Relaxed point defects in AlMg4SbTe4 (I-4)

Each is one defect in a periodic cell, named by the atoms that it adds and removes. Nearby atoms may have rearranged, and its site needn't be the most stable one. Unless it was free, the lattice is the bulk crystal's, which may come from another functional.

One Te vacancy (Al5Mg20Sb5Te19, charge +2), relaxed in r2SCAN+rVV10:
49
Lattice="0 10.1178 0 -10.1178 0 0 -5.0589 5.0589 15.9827" pbc="T T T"
Mg -8.117 4.041 0.082
Mg -2.026 6.064 0.075
Te -1.917 1 1.549
Sb -10.036 5.225 1.525
Te -5.992 3.149 1.69
Te -4.115 6.984 1.716
Mg -11.051 3.23 3.07
Al -5.019 5.04 3.242
Mg -3.036 9.107 3.22
Mg -6.855 1.354 3.633
Mg -9.217 6.601 3.648
Te -3.069 4.1 4.71
Sb -4.995 10.023 4.811
Te -9.246 1.947 4.859
Te -6.878 5.902 4.883
Te -11.075 8.207 4.891
Mg -4.004 12.058 6.329
Mg -6.075 8.147 6.425
Al -10.117 10.118 6.436
Mg -2.055 6.08 6.488
Mg -8.107 3.959 6.564
Sb -10.123 5.086 7.926
Te -8.174 9.226 7.941
Te -12.053 11.03 7.938
Te -5.932 3.07 8.079
Te -4.145 7.006 8.114
Mg -11.109 3.086 9.454
Mg -9.074 7.026 9.474
Al -5.065 5.041 9.59
Mg -13.172 9.098 9.681
Mg -7.042 11.148 9.689
Te -13.209 4.122 11.069
Te -7.013 5.961 11.112
Te -11.007 8.126 11.222
Sb -5.045 10.133 11.178
Te -9.231 12.05 11.243
Mg -6.111 8.164 12.633
Mg -4.011 12.128 12.636
Al -10.108 10.064 12.724
Mg -8.266 4.07 12.793
Mg -12.079 6.021 12.76
Te -12.082 10.95 14.239
Te -8.176 9.19 14.307
Te -14.23 7.041 14.381
Te -6.048 13.201 14.367
Sb -10.172 5.12 14.462
Al -5.612 5.32 15.5
Mg -10.759 12.917 15.619
Mg -9.125 7.106 15.953

One Te vacancy (Al5Mg20Sb5Te19, charge -2), relaxed in r2SCAN+rVV10:
49
Lattice="0 10.1178 0 -10.1178 0 0 -5.0589 5.0589 15.9827" pbc="T T T"
Mg -1.92 6.043 0.008
Mg -8.176 4.028 0.085
Mg -6.247 8.335 0.516
Al -10.178 9.766 0.471
Te -2.094 1.139 1.587
Sb -9.967 5.364 1.639
Te -6.074 3.02 1.74
Te -4.028 6.946 1.7
Mg -8.903 7.91 2.294
Mg -6.924 10.49 2.917
Mg -11 3.239 3.063
Al -5.069 5.023 3.196
Mg -3.007 9.167 3.285
Te -7.049 6.02 4.59
Te -9.028 1.847 4.676
Te -3.072 4.133 4.714
Te -10.83 8.199 4.681
Sb -5.023 10.079 4.862
Mg -4.016 1.996 6.306
Mg -8.085 4.034 6.296
Mg -12.003 6.136 6.333
Mg -6.067 8.029 6.277
Al -10.064 10.139 6.272
Sb -10.074 5.031 7.912
Te -8.17 9.185 7.898
Te -12.012 11.016 7.875
Te -4.087 6.956 8.046
Te -5.988 3.1 8.062
Mg -11.156 3.093 9.478
Mg -9.136 7.041 9.5
Al -5.065 5.041 9.603
Mg -3.069 9.091 9.655
Mg -7.034 11.088 9.692
Te -13.247 4.12 11.144
Te -7.027 5.986 11.126
Sb -5.043 10.065 11.237
Te -9.247 12.042 11.233
Te -11.077 8.136 11.326
Mg -5.989 8.052 12.838
Al -10.184 10.149 12.844
Mg -4.078 12.072 12.815
Mg -8.263 14.163 12.898
Mg -12.218 6.068 13.028
Te -8.211 9.156 14.297
Te -12.038 11.128 14.448
Te -6.109 13.234 14.371
Sb -10.256 4.949 14.525
Te -14.334 6.855 14.691
Mg -9.238 7.055 15.917

One Te vacancy (Al5Mg20Sb5Te19, charge +1, atomic moments summing to 0.4 μB), loosely relaxed in r2SCAN+rVV10:
49
Lattice="0 10.1178 0 -10.1178 0 0 -5.0589 5.0589 15.9827" pbc="T T T"
Mg -3.981 2.021 0.038
Mg -8.146 4.029 0.041
Mg -2.021 6.096 0.043
Sb -10.049 5.222 1.524
Te -1.861 0.986 1.581
Te -5.993 3.171 1.675
Te -4.119 6.999 1.713
Mg -0.96 3.205 3.031
Al -5.017 5.05 3.231
Mg -3.056 9.172 3.186
Mg -6.864 1.362 3.597
Mg -9.225 6.615 3.626
Te -3.069 4.109 4.716
Sb -5.03 10.017 4.815
Te -9.243 1.964 4.865
Te -6.884 5.905 4.882
Te -11.093 8.214 4.884
Mg -4.015 12.057 6.31
Mg -6.068 8.134 6.448
Al -10.113 10.117 6.422
Mg -12.143 6.077 6.49
Mg -8.093 3.957 6.571
Te -8.182 9.217 7.945
Te -12.052 11.038 7.926
Sb -10.096 5.094 7.952
Te -5.916 3.066 8.095
Te -4.119 6.995 8.119
Mg -11.114 3.093 9.466
Mg -9.039 7.021 9.524
Al -5.043 5.04 9.616
Mg -13.163 9.109 9.693
Mg -7.043 11.136 9.701
Te -13.195 4.107 11.095
Te -6.971 5.954 11.145
Te -11.001 8.123 11.228
Sb -5.078 10.061 11.18
Te -9.231 12.045 11.24
Mg -4.088 12.099 12.63
Al -10.09 10.057 12.743
Mg -12.061 6.026 12.809
Mg -5.964 8.083 12.791
Mg -8.153 14.111 12.843
Te -12.085 10.965 14.216
Te -8.16 9.18 14.319
Te -5.992 13.184 14.413
Sb -10.083 5.121 14.455
Te -14.117 6.932 14.494
Al -6.267 5.624 15.017
Mg -10.767 12.934 15.604

One Te vacancy (Al5Mg20Sb5Te19, charge -1, atomic moments summing to 0.3 μB), relaxed in r2SCAN+rVV10:
49
Lattice="0 10.1178 0 -10.1178 0 0 -5.0589 5.0589 15.9827" pbc="T T T"
Mg -1.937 6.049 0.014
Mg -8.17 4.049 0.075
Mg -6.23 8.171 0.302
Al -9.939 9.885 0.421
Te -1.954 1.052 1.574
Sb -10.006 5.312 1.635
Te -6.042 3.053 1.697
Te -4.072 6.944 1.684
Mg -8.893 7.735 2.472
Mg -7.059 10.782 3.03
Mg -11.049 3.226 3.087
Al -5.093 5.037 3.206
Mg -3.012 9.141 3.248
Te -7.091 6.046 4.571
Te -9.099 1.894 4.735
Te -3.117 4.124 4.716
Te -10.865 8.183 4.7
Sb -5.079 10.046 4.76
Mg -8.104 4.075 6.333
Mg -6.093 8.043 6.281
Al -10.095 10.123 6.299
Mg -4.083 12.076 6.264
Mg -12.039 6.107 6.364
Sb -10.099 5.033 7.935
Te -8.184 9.19 7.899
Te -12.059 11.015 7.857
Te -6.001 3.103 8.047
Te -4.118 6.968 8.044
Mg -11.152 3.066 9.484
Mg -9.117 7.029 9.505
Al -5.067 5.034 9.598
Mg -3.073 9.091 9.658
Mg -7.042 11.102 9.686
Te -13.242 4.121 11.136
Te -7.026 5.954 11.142
Sb -5.052 10.077 11.229
Te -11.055 8.146 11.305
Te -9.219 12.066 11.27
Mg -6.009 8.057 12.797
Al -10.148 10.133 12.826
Mg -4.091 12.09 12.79
Mg -12.17 6.071 12.973
Mg -8.211 14.155 12.98
Te -8.193 9.149 14.309
Te -12.053 11.092 14.392
Te -6.004 13.281 14.491
Sb -10.249 4.978 14.551
Te -14.282 6.891 14.64
Mg -9.141 7.027 15.952

One Sb vacancy (Al5Mg20Sb4Te20, charge +3), relaxed in r2SCAN+rVV10:
49
Lattice="0 10.1178 0 -10.1178 0 0 -5.0589 5.0589 15.9827" pbc="T T T"
Al -10.116 0.007 0.007
Te -1.95 0.948 1.493
Te -8.165 9.175 1.483
Te -6.011 3.107 1.702
Te -4.1 7.005 1.703
Al -5.054 5.055 3.181
Mg -3.088 9.136 3.252
Mg -7.024 11.095 3.252
Mg -1.341 2.462 3.681
Mg -8.761 7.661 3.678
Te -3.143 4.189 4.759
Te -6.976 5.914 4.753
Sb -5.058 10.11 4.793
Te -9.116 1.89 4.925
Te -11.113 8.212 4.917
Mg -6.011 8.12 6.38
Mg -4.105 12.097 6.383
Al -10.117 10.108 6.501
Mg -8.131 4.024 6.561
Mg -12.097 6.081 6.559
Te -8.155 9.155 7.928
Te -12.079 11.062 7.929
Sb -10.114 5.055 8.008
Te -5.987 3.109 8.09
Te -4.125 7 8.087
Mg -11.121 3.073 9.521
Mg -9.11 7.033 9.527
Al -5.053 5.055 9.584
Mg -7.04 11.112 9.65
Mg -3.08 9.11 9.659
Te -13.227 4.133 11.087
Te -6.992 5.988 11.086
Sb -5.059 10.122 11.175
Te -9.163 12.075 11.245
Te -11.062 8.158 11.252
Mg -6.094 8.137 12.617
Mg -4.014 12.103 12.613
Al -10.11 10.119 12.682
Mg -8.119 4.101 12.786
Mg -12.104 6.016 12.798
Te -8.217 9.116 14.267
Te -12.005 11.13 14.26
Sb -10.106 5.058 14.371
Te -14.316 6.988 14.418
Te -5.907 13.261 14.411
Mg -12.596 8.795 15.507
Mg -7.633 11.462 15.5
Mg -9.141 7.02 15.925
Mg -11.083 13.222 15.929

One Sb vacancy (Al5Mg20Sb4Te20, charge -3), relaxed in r2SCAN+rVV10:
49
Lattice="0 10.1178 0 -10.1178 0 0 -5.0589 5.0589 15.9827" pbc="T T T"
Al -10.151 10.129 0.116
Mg -1.836 5.719 0.489
Mg -8.315 4.517 0.649
Te -1.982 0.972 1.59
Te -4.19 7.008 1.639
Te -8.254 9.162 1.639
Te -5.963 3.142 1.66
Mg -1.244 3.719 2.504
Mg -9.126 6.46 2.682
Al -5.098 5.093 3.227
Mg -7.226 1.148 3.338
Mg -3.125 9.054 3.312
Te -9.346 2.744 4.207
Te -11.028 7.775 4.474
Te -3.169 4.093 4.694
Te -6.992 6.15 4.707
Sb -5.165 10.154 4.798
Al -9.587 10.112 5.789
Mg -8.179 4.165 6.311
Mg -3.974 12.04 6.343
Mg -12.023 5.991 6.37
Mg -6.061 8.183 6.451
Te -11.889 10.945 7.713
Te -6.008 3.097 8.037
Sb -10.103 5.009 8.056
Te -4.057 6.942 8.081
Te -8.114 9.005 8.135
Mg -11.163 13.044 9.427
Mg -13.109 9.195 9.542
Al -5.036 5.003 9.604
Mg -9.046 6.924 9.665
Mg -7.001 11.024 9.667
Te -13.206 4.117 11.175
Sb -4.958 10.11 11.208
Te -6.916 5.87 11.276
Te -11.078 8.142 11.282
Te -9.176 12.044 11.259
Mg -6 8.138 12.771
Al -10.128 10.103 12.788
Mg -14.149 12.09 12.813
Mg -12.187 6.147 12.992
Mg -8.116 14.034 13.016
Te -8.152 9.209 14.298
Sb -10.153 5.05 14.422
Te -12.06 10.991 14.376
Te -14.27 7.162 14.731
Te -5.972 13.085 14.684
Mg -9.088 7.07 15.922
Mg -11.241 13.198 15.978

One Sb vacancy (Al5Mg20Sb4Te20, charge +2, atomic moments summing to 0.2 μB), relaxed in r2SCAN+rVV10:
49
Lattice="0 10.1178 0 -10.1178 0 0 -5.0589 5.0589 15.9827" pbc="T T T"
Mg -6.128 8.058 0.019
Te -1.975 0.925 1.472
Te -8.188 9.238 1.495
Te -5.999 3.14 1.738
Te -4.135 6.99 1.743
Al -5.052 5.054 3.216
Mg -3.135 9.126 3.241
Mg -6.976 11.133 3.254
Mg -1.312 2.502 3.591
Mg -8.757 7.666 3.647
Te -3.105 4.18 4.776
Te -6.982 5.94 4.791
Sb -5.056 10.12 4.846
Te -9.123 1.898 4.919
Te -11.115 8.213 4.905
Mg -6.019 8.128 6.416
Mg -4.075 12.111 6.406
Al -10.129 10.114 6.485
Mg -8.148 4.041 6.554
Mg -12.073 6.077 6.553
Te -8.174 9.177 7.939
Sb -10.117 5.049 8.042
Te -12.07 11.041 7.962
Te -5.988 3.135 8.089
Te -4.107 6.983 8.094
Mg -11.12 3.057 9.547
Mg -9.114 7.047 9.535
Al -5.043 5.059 9.615
Mg -13.167 9.067 9.69
Mg -7.051 11.145 9.651
Te -13.226 4.101 11.118
Te -6.979 6.046 11.095
Sb -5.059 10.119 11.126
Te -11.053 8.111 11.294
Te -9.16 12.077 11.269
Mg -6.111 8.213 12.677
Al -10.103 10.098 12.729
Mg -4.012 12.042 12.656
Mg -8.033 4.124 12.79
Mg -12.085 5.937 12.892
Te -8.179 9.262 14.342
Te -12.042 11.014 14.299
Te -14.352 6.996 14.409
Te -5.874 13.195 14.442
Sb -10.043 4.94 14.479
Mg -12.023 8.342 15.107
Mg -8.303 11.987 15.078
Al -5.082 5.063 15.928
Mg -9.141 7.084 15.915

One Sb vacancy (Al5Mg20Sb4Te20, charge -2, atomic moments summing to 0.2 μB), relaxed in r2SCAN+rVV10:
49
Lattice="0 10.1178 0 -10.1178 0 0 -5.0589 5.0589 15.9827" pbc="T T T"
Mg -4.094 2.068 0.023
Mg -6.02 8.054 0.032
Al -10.117 10.121 0.064
Mg -1.413 5.623 0.23
Mg -8.698 4.538 0.269
Te -1.836 1.172 1.587
Te -6.211 3.228 1.617
Te -3.903 6.889 1.619
Te -8.289 8.94 1.588
Mg -10.937 3.784 2.925
Mg -9.27 6.299 2.923
Al -5.056 5.055 3.157
Mg -2.984 9.157 3.176
Mg -7.141 11.078 3.171
Te -9.276 2.007 4.747
Te -3.136 4.095 4.686
Te -6.969 6.014 4.7
Te -10.966 8.098 4.747
Sb -5.064 10.117 4.666
Mg -6.06 8.169 6.268
Al -10.105 10.108 6.269
Mg -4.05 12.063 6.257
Mg -8.132 4.03 6.361
Mg -12.096 6.067 6.364
Sb -10.114 5.045 7.937
Te -8.172 9.194 7.898
Te -12.061 11.014 7.884
Te -5.978 3.106 8.047
Te -4.13 6.998 8.044
Mg -11.135 3.069 9.49
Mg -9.095 7.019 9.494
Al -5.057 5.056 9.592
Mg -3.075 9.103 9.672
Mg -7.03 11.116 9.678
Te -13.234 4.147 11.144
Te -6.988 5.987 11.149
Sb -5.042 10.124 11.237
Te -11.044 8.139 11.255
Te -9.184 12.092 11.255
Mg -6.026 8.133 12.827
Al -10.118 10.118 12.792
Mg -4.062 12.119 12.823
Mg -12.101 6.087 12.97
Mg -8.134 14.166 12.954
Te -8.173 9.207 14.324
Te -12.056 11.029 14.337
Sb -10.117 5.059 14.507
Te -14.201 7.062 14.612
Te -6.024 13.2 14.575

One Mg vacancy (Al5Mg19Sb5Te20, charge -2), relaxed in r2SCAN+rVV10:
49
Lattice="0 10.1178 0 -10.1178 0 0 -5.0589 5.0589 15.9827" pbc="T T T"
Mg -4.122 2.026 0.001
Mg -1.883 5.986 0.22
Sb -9.798 4.913 1.324
Te -1.946 0.942 1.523
Te -8.193 9.182 1.51
Te -6.085 3.21 1.599
Te -4.129 6.994 1.671
Mg -0.956 3.224 2.969
Mg -9.194 6.933 2.975
Mg -7.012 1.08 3.147
Al -5.074 5.004 3.147
Mg -3.093 9.13 3.229
Te -3.087 4.138 4.691
Te -7.013 5.997 4.693
Te -9.207 1.956 4.819
Te -11.04 8.173 4.833
Sb -5.092 10.132 4.772
Mg -4.03 1.989 6.279
Mg -6.082 8.123 6.289
Al -10.112 10.133 6.346
Mg -8.141 4.059 6.415
Mg -12.096 6.07 6.438
Te -8.19 9.192 7.914
Te -12.053 11.044 7.915
Sb -10.113 5.063 7.994
Te -5.979 3.121 8.052
Te -4.135 6.996 8.066
Mg -11.133 3.091 9.551
Al -5.058 5.051 9.617
Mg -9.125 7.049 9.559
Mg -13.184 9.106 9.7
Mg -7.049 11.13 9.675
Te -6.994 5.997 11.142
Te -13.248 4.123 11.158
Sb -5.071 10.116 11.205
Te -11.043 8.175 11.304
Te -9.192 12.071 11.274
Mg -6.011 8.123 12.824
Mg -14.111 12.035 12.82
Al -10.169 10.166 12.871
Mg -8.131 14.169 12.911
Mg -12.182 6.099 12.979
Te -8.181 9.204 14.335
Sb -10.129 5.057 14.422
Te -12.113 10.897 14.41
Te -6.003 13.197 14.486
Te -14.239 7.072 14.568
Mg -11.178 13.106 15.848
Al -5.058 5.086 15.929

One Mg vacancy (Al5Mg19Sb5Te20, charge -1, atomic moments summing to 0.4 μB), relaxed in r2SCAN+rVV10:
49
Lattice="0 10.1178 0 -10.1178 0 0 -5.0589 5.0589 15.9827" pbc="T T T"
Mg -4.222 2.049 0.007
Te -2.013 0.88 1.487
Te -8.172 9.203 1.47
Te -6.199 3.262 1.602
Sb -10.151 5.032 1.614
Te -4.085 6.964 1.631
Mg -6.966 1.061 3.148
Mg -11.081 2.925 3.086
Al -5.03 4.984 3.127
Mg -8.97 7.038 3.067
Mg -3.067 9.061 3.246
Te -3.045 4.111 4.665
Te -6.92 5.986 4.724
Te -10.984 8.139 4.818
Sb -5.051 10.117 4.759
Te -9.133 1.899 4.859
Mg -6.052 8.153 6.326
Mg -4.009 12.095 6.28
Mg -8.104 4.053 6.443
Mg -12.067 6.049 6.437
Al -10.093 10.088 6.377
Te -8.176 9.175 7.943
Te -12.04 11.031 7.908
Sb -10.09 5.05 7.992
Te -4.107 6.988 8.049
Te -5.949 3.106 8.057
Mg -11.139 3.092 9.544
Al -5.041 5.053 9.601
Mg -9.138 7.04 9.573
Mg -3.082 9.106 9.683
Mg -7.059 11.138 9.689
Te -6.982 6 11.118
Te -13.226 4.181 11.163
Sb -5.073 10.122 11.203
Te -11.073 8.177 11.304
Te -9.218 12.07 11.284
Mg -14.074 12.071 12.743
Mg -6.009 8.111 12.789
Mg -8.161 4.084 12.866
Al -10.213 10.164 12.853
Mg -12.232 6.167 13.024
Te -8.222 9.151 14.288
Sb -10.15 5.084 14.396
Te -12.14 10.933 14.409
Te -5.976 13.244 14.407
Te -14.282 7.177 14.667
Mg -11.14 13.119 15.821
Al -5.077 5.103 15.921
Mg -7.031 11.098 15.932

One Al vacancy (Al4Mg20Sb5Te20, charge -3), relaxed in r2SCAN+rVV10:
49
Lattice="0 10.1178 0 -10.1178 0 0 -5.0589 5.0589 15.9827" pbc="T T T"
Mg -4.009 1.89 0.019
Mg -6.106 8.219 0.018
Te -1.919 0.891 1.471
Te -8.193 9.23 1.467
Sb -10.115 5.058 1.648
Te -6.024 3.116 1.662
Te -4.089 6.999 1.661
Mg -1.092 2.972 2.988
Mg -9.015 7.146 2.982
Al -5.056 5.058 3.139
Mg -3.091 9.262 3.183
Mg -7.015 10.969 3.183
Te -3.115 4.138 4.709
Te -6.998 5.977 4.707
Te -9.185 1.927 4.821
Te -11.041 8.185 4.818
Sb -5.054 10.114 4.871
Mg -4.041 2.013 6.324
Mg -6.073 8.101 6.326
Al -10.116 10.115 6.336
Mg -8.157 4.034 6.407
Mg -12.075 6.083 6.408
Te -8.204 9.165 7.916
Te -12.034 11.058 7.915
Sb -10.117 5.057 7.989
Te -6.003 3.136 8.062
Te -4.115 6.969 8.062
Mg -11.143 3.095 9.567
Al -5.059 5.053 9.641
Mg -9.088 7.012 9.572
Mg -13.162 9.1 9.655
Mg -7.071 11.124 9.651
Sb -5.061 10.111 11.114
Te -13.248 4.119 11.157
Te -6.986 5.982 11.161
Te -11.037 8.164 11.272
Te -9.2 12.05 11.266
Mg -5.912 8.144 12.8
Al -10.118 10.109 12.835
Mg -4.203 12.075 12.798
Mg -12.206 6.144 12.995
Mg -8.033 14.069 12.988
Sb -10.114 5.054 14.329
Te -8.179 9.14 14.314
Te -12.056 11.079 14.318
Te -14.287 6.969 14.514
Te -5.95 13.252 14.509
Mg -13.282 9.064 15.959
Mg -6.954 11.158 15.956

One Al vacancy (Al4Mg20Sb5Te20, charge -2, atomic moments summing to 0.5 μB), relaxed in r2SCAN+rVV10:
49
Lattice="0 10.1178 0 -10.1178 0 0 -5.0589 5.0589 15.9827" pbc="T T T"
Mg -4.027 1.926 0.01
Mg -6.105 8.2 0.01
Te -1.92 0.868 1.456
Te -8.208 9.251 1.468
Sb -10.123 5.056 1.638
Te -6.04 3.131 1.67
Te -4.081 6.988 1.658
Mg -1.091 2.956 3.009
Mg -9.02 7.149 3.007
Al -5.052 5.06 3.156
Mg -3.082 9.225 3.185
Mg -7.026 11.001 3.191
Te -3.109 4.133 4.703
Te -6.997 5.983 4.703
Te -9.18 1.928 4.823
Te -11.049 8.182 4.817
Sb -5.051 10.112 4.853
Mg -4.047 2.016 6.329
Mg -6.068 8.098 6.331
Al -10.116 10.113 6.342
Mg -8.151 4.037 6.418
Mg -12.077 6.078 6.419
Te -8.199 9.164 7.91
Te -12.039 11.055 7.909
Sb -10.115 5.055 7.989
Te -6 3.13 8.07
Te -4.114 6.975 8.066
Mg -11.148 3.094 9.559
Al -5.055 5.053 9.637
Mg -9.085 7.012 9.565
Mg -13.164 9.108 9.657
Mg -7.065 11.11 9.654
Sb -5.057 10.109 11.143
Te -13.243 4.13 11.165
Te -6.983 5.979 11.164
Te -11.033 8.169 11.27
Te -9.201 12.046 11.256
Mg -5.905 8.115 12.8
Al -10.117 10.113 12.82
Mg -4.206 12.104 12.796
Mg -12.202 6.168 12.971
Mg -8.037 14.056 12.952
Sb -10.108 5.052 14.348
Te -8.179 9.128 14.3
Te -12.056 11.094 14.307
Te -5.965 13.276 14.544
Te -14.275 6.943 14.565
Mg -13.252 9.083 15.929
Mg -6.982 11.142 15.922

One interstitial Te atom (Al5Mg20Sb5Te21, charge -2), relaxed in r2SCAN+rVV10:
51
Lattice="0 10.1178 0 -10.1178 0 0 -5.0589 5.0589 15.9827" pbc="T T T"
Mg -7.964 3.907 0.148
Mg -1.911 5.965 0.209
Te -5.64 2.979 1.299
Te -1.918 0.785 1.443
Te -8.139 9.107 1.483
Sb -9.98 4.93 1.671
Te -4.158 6.874 1.66
Mg -1.012 2.918 3.166
Mg -9.059 6.997 3.22
Mg -6.894 11.081 3.196
Al -5.269 4.959 3.319
Mg -2.946 8.893 3.251
Te -7.067 3.422 4.412
Te -3.025 4.297 4.629
Sb -4.742 10.236 4.701
Te -9.529 11.457 4.735
Te -6.808 6.843 4.814
Te -11.121 7.824 4.975
Mg -4.625 2.474 5.919
Al -10.456 9.9 6.446
Mg -7.902 4.851 6.532
Mg -5.953 8.722 6.557
Mg -12.189 5.919 6.658
Te -12.334 11.07 7.854
Te -8.338 9.234 8.014
Sb -10.102 5.002 8.115
Te -6.065 3.306 8.218
Te -4.157 7.07 8.174
Mg -11.142 13.017 9.445
Mg -9.087 7.018 9.603
Mg -7.108 11.183 9.628
Al -5.007 5.12 9.724
Mg -13.142 9.175 9.694
Te -13.155 4.117 11.136
Sb -5.078 10.179 11.122
Te -6.964 6.015 11.241
Te -11.033 8.171 11.311
Te -9.224 12.017 11.267
Mg -5.955 8.193 12.71
Mg -14.115 12.079 12.706
Al -10.075 10.09 12.837
Mg -8.045 14.057 12.834
Mg -12.051 6.036 12.872
Sb -10.08 4.892 14.28
Te -8.052 9.205 14.267
Te -12.052 10.978 14.322
Te -14.204 6.96 14.444
Te -5.937 13.123 14.476
Mg -8.9 6.88 15.643
Mg -11.077 13.12 15.93
Al -15.115 15.104 15.96

One interstitial Te atom (Al5Mg20Sb5Te21, charge -1, atomic moments summing to 0.5 μB), relaxed in r2SCAN+rVV10:
51
Lattice="0 10.1178 0 -10.1178 0 0 -5.0589 5.0589 15.9827" pbc="T T T"
Mg -7.97 3.922 0.114
Mg -1.828 5.971 0.175
Te -5.658 2.922 1.288
Te -1.902 0.808 1.493
Te -8.151 9.156 1.489
Te -4.099 6.879 1.612
Sb -9.922 4.969 1.699
Al -5.091 4.896 3.147
Mg -7.097 1.089 3.19
Mg -11.001 2.91 3.155
Mg -8.995 7.045 3.233
Mg -3.059 8.967 3.24
Te -7.024 3.669 4.402
Te -3.009 4.109 4.61
Sb -5.081 10.067 4.708
Te -6.628 6.947 4.759
Te -11.149 7.913 4.875
Te -9.418 11.645 4.94
Mg -4.747 2.395 5.912
Al -10.436 9.896 6.437
Mg -12.151 5.905 6.51
Mg -7.798 4.937 6.659
Mg -5.971 8.634 6.869
Te -12.385 11.022 7.783
Sb -10.111 5.02 8.051
Te -8.413 9.191 8.092
Te -6.067 3.255 8.241
Te -4.068 6.996 8.176
Mg -11.158 12.999 9.344
Al -4.976 5.074 9.734
Mg -9.156 6.963 9.67
Mg -13.117 9.15 9.696
Mg -7.16 11.165 9.676
Te -13.113 4.091 11.121
Sb -5.085 10.144 11.087
Te -6.952 5.986 11.214
Te -9.283 12.032 11.25
Te -11.059 8.164 11.368
Mg -5.976 8.176 12.692
Mg -14.115 12.058 12.666
Al -10.084 10.106 12.848
Mg -8.063 14.05 12.816
Mg -12.074 6.014 12.913
Sb -10.06 4.907 14.301
Te -8.047 9.225 14.271
Te -12.062 10.997 14.327
Te -5.93 13.126 14.444
Te -14.239 6.959 14.455
Mg -8.851 6.891 15.638
Mg -11.087 13.135 15.929
Al -15.14 15.09 15.954

One interstitial Sb atom (Al5Mg20Sb6Te20, charge +1), loosely relaxed in r2SCAN+rVV10:
51
Lattice="0 10.1178 0 -10.1178 0 0 -5.0589 5.0589 15.9827" pbc="T T T"
Mg -2.008 6.021 0.021
Al -10.058 0.091 0.058
Mg -8.205 4.118 0.078
Te -2.372 0.569 0.968
Te -8.138 9.108 1.529
Te -4.194 6.958 1.551
Te -6.012 3.195 1.672
Sb -10.226 4.98 1.731
Sb -10.236 2.29 2.668
Mg -2.984 8.89 3.105
Mg -6.869 11.064 3.147
Al -5.111 5.146 3.207
Mg -9.081 7.014 3.173
Mg -2.754 1.957 3.472
Te -6.921 6.261 4.741
Sb -4.701 10.338 4.681
Te -3.186 4.38 4.78
Te -10.921 8.376 4.806
Te -8.604 2.028 5.093
Mg -5.859 8.399 6.298
Mg -12.017 6.307 6.446
Al -9.96 10.284 6.391
Mg -4.037 2.237 6.473
Mg -8.022 4.395 6.538
Te -8.047 9.272 7.887
Te -11.949 11.197 7.859
Sb -10.122 5.204 7.981
Te -4.08 7.119 8.045
Te -6.014 3.242 8.121
Mg -11.062 3.204 9.526
Mg -9.01 7.127 9.51
Al -5.019 5.174 9.59
Mg -13.1 9.234 9.593
Mg -7.04 11.206 9.7
Te -13.223 4.197 11.071
Te -6.96 6.03 11.139
Sb -4.996 10.175 11.115
Te -10.982 8.271 11.184
Te -9.163 12.172 11.274
Mg -12.149 6.182 12.727
Mg -5.986 8.188 12.65
Al -10.106 10.204 12.728
Mg -14.113 12.138 12.661
Mg -8.013 14.198 12.946
Sb -10.212 5.067 14.208
Te -8.143 9.238 14.199
Te -12.057 11.035 14.282
Te -14.229 7.057 14.451
Te -5.838 13.188 14.507
Mg -9.394 7.206 15.624
Mg -11.162 13.226 15.791

One interstitial Sb atom (Al5Mg20Sb6Te20, charge +3), relaxed in r2SCAN+rVV10:
51
Lattice="0 10.1178 0 -10.1178 0 0 -5.0589 5.0589 15.9827" pbc="T T T"
Mg -8.126 4.002 0.108
Mg -2 6.114 0.101
Te -1.959 0.892 1.512
Te -8.156 9.233 1.514
Sb -10.12 5.066 1.559
Te -5.946 3.058 1.668
Te -4.184 7.055 1.654
Mg -1.016 3.06 3.002
Mg -9.097 7.064 3.006
Al -5.06 5.06 3.089
Mg -7.1 1.038 3.268
Mg -3.014 9.076 3.252
Te -3.053 4.267 4.606
Te -7.069 5.845 4.61
Te -9.264 1.954 4.839
Te -10.978 8.159 4.839
Sb -5.059 10.102 4.838
Mg -3.947 2.201 6.095
Mg -6.174 7.902 6.11
Al -10.119 10.114 6.306
Mg -8.226 4.018 6.399
Mg -12.014 6.093 6.398
Te -6.006 3.085 8.04
Sb -10.117 5.062 8.016
Te -8.14 9.266 7.95
Sb -5.058 10.115 7.998
Te -12.099 10.966 7.952
Te -4.108 7.031 8.05
Mg -11.188 3.111 9.546
Mg -9.041 7.005 9.549
Al -5.058 5.057 9.65
Mg -12.962 8.966 9.925
Mg -7.275 11.283 9.908
Te -13.234 4.164 11.123
Te -6.993 5.954 11.127
Sb -5.064 10.127 11.137
Te -10.873 8.091 11.384
Te -9.36 12.139 11.384
Mg -6.088 8.084 12.735
Mg -14.128 12.152 12.731
Mg -12.112 6.038 12.95
Al -10.112 10.113 12.895
Mg -8.107 14.186 12.951
Te -8.118 9.23 14.33
Te -12.112 10.991 14.328
Sb -10.112 5.051 14.415
Te -14.264 7.011 14.456
Te -5.946 13.213 14.455
Mg -9.075 7.049 15.879
Mg -11.173 13.181 15.873
Al -5.057 5.06 15.973
